Relaxed surfaces of EuPb2Bi (P4/mmm)

Miller indices refer to the conventional cell with roughly a = 4.9 Å, c = 5.2 Å. A slab's termination, or an adsorbate's site, needn't be the most stable one. Unless it was free, the lattice is the bulk crystal's, which may come from another functional.

A (113) slab (16 Bi, 16 Eu and 32 Pb atoms), relaxed in r2SCAN+rVV10:
64
Lattice="6.8382 0 0 0 22.9171 0 0 0 26.128" pbc="T T F"
Pb 1.775 8.803 7.738
Pb 5.063 8.803 7.738
Pb 1.644 20.261 7.738
Pb 5.194 20.261 7.738
Bi 0 3.282 7.879
Bi 3.419 14.74 7.879
Eu 3.419 3.036 8.029
Eu 0 14.494 8.029
Pb 1.658 5.845 9.144
Pb 5.18 5.845 9.144
Bi 0 11.212 9.059
Pb 1.761 17.304 9.144
Pb 5.077 17.304 9.144
Bi 3.419 22.671 9.059
Eu 0 0.138 9.325
Eu 3.419 11.597 9.325
Bi 3.419 8.463 10.626
Bi 0 19.921 10.626
Pb 1.67 2.729 10.846
Pb 5.169 2.729 10.846
Pb 1.75 14.188 10.846
Pb 5.089 14.188 10.846
Eu 0 8.4 10.901
Eu 3.419 19.859 10.901
Bi 0 5.369 12.32
Eu 3.419 5.378 12.298
Pb 1.703 11.058 12.266
Pb 5.135 11.058 12.266
Eu 0 16.837 12.298
Bi 3.419 16.828 12.32
Pb 1.716 22.516 12.266
Pb 5.122 22.516 12.266
Eu 0 2.236 13.83
Bi 3.419 2.245 13.808
Bi 0 13.703 13.808
Eu 3.419 13.694 13.83
Pb 1.703 8.015 13.863
Pb 5.135 8.015 13.863
Pb 1.716 19.473 13.863
Pb 5.122 19.473 13.863
Eu 0 10.672 15.227
Eu 3.419 22.13 15.227
Pb 1.75 4.884 15.282
Pb 5.089 4.884 15.282
Pb 1.67 16.343 15.282
Pb 5.169 16.343 15.282
Bi 3.419 10.609 15.502
Bi 0 22.068 15.502
Eu 3.419 7.476 16.803
Eu 0 18.934 16.803
Pb 1.761 1.769 16.985
Pb 5.077 1.769 16.985
Pb 1.658 13.227 16.985
Pb 5.18 13.227 16.985
Bi 0 7.86 17.069
Bi 3.419 19.318 17.069
Eu 0 4.578 18.099
Eu 3.419 16.037 18.099
Bi 3.419 4.332 18.249
Bi 0 15.791 18.249
Pb 1.775 10.27 18.39
Pb 5.063 10.27 18.39
Pb 1.644 21.728 18.39
Pb 5.194 21.728 18.39

A (203) slab (16 Bi, 16 Eu and 32 Pb atoms), relaxed in r2SCAN+rVV10:
64
Lattice="9.6707 0 0 0 17.7417 0 0 0 26.5959" pbc="T T F"
Pb 9.635 14.297 7.859
Pb 2.432 5.513 7.984
Bi 2.415 8.691 8.624
Eu 0.035 0.028 8.717
Eu 4.812 17.722 8.749
Bi 7.269 9.058 8.809
Pb 2.261 12.416 8.936
Pb 0.012 3.513 9.048
Pb 4.833 3.477 9.039
Pb 7.298 12.342 9.137
Bi 2.351 15.589 9.66
Bi 7.327 15.732 9.798
Eu 4.942 6.897 10.001
Eu 9.587 6.907 10.016
Pb 4.746 10.418 10.294
Pb 0.082 10.4 10.434
Pb 7.254 1.546 10.453
Pb 2.43 1.603 10.471
Bi 2.426 4.808 11.089
Bi 7.263 4.783 11.056
Eu 4.81 13.867 11.232
Eu 0.007 13.85 11.395
Pb 2.453 8.376 11.896
Pb 7.25 8.455 11.949
Pb 4.841 17.279 11.963
Pb 9.666 17.267 11.988
Bi 7.254 11.835 12.501
Eu 9.654 2.914 12.648
Bi 2.43 11.881 12.618
Eu 4.875 2.927 12.657
Pb 0.007 6.399 13.301
Pb 4.842 6.376 13.296
Pb 7.247 15.246 13.303
Pb 2.412 15.271 13.293
Eu 0.04 9.848 13.94
Eu 4.818 9.861 13.948
Bi 7.265 0.894 13.977
Bi 2.419 0.94 14.097
Pb 2.415 4.32 14.648
Pb 0.006 13.238 14.633
Pb 4.83 13.25 14.609
Pb 7.288 4.399 14.701
Eu 4.842 16.667 15.202
Eu 9.646 16.65 15.365
Bi 2.428 7.992 15.542
Bi 7.261 7.967 15.508
Pb 2.418 11.23 16.144
Pb 7.265 11.172 16.125
Pb 4.918 2.374 16.163
Pb 9.582 2.357 16.303
Eu 0.107 5.878 16.596
Eu 4.752 5.868 16.582
Bi 2.492 14.786 16.799
Bi 7.186 14.928 16.936
Pb 2.463 0.433 17.46
Pb 4.848 9.262 17.549
Pb 9.668 9.298 17.558
Pb 7.096 0.36 17.662
Bi 2.434 3.717 17.789
Eu 9.647 12.796 17.847
Eu 4.871 12.749 17.879
Bi 7.25 4.083 17.974
Pb 7.267 7.262 18.612
Pb 4.8 16.221 18.738
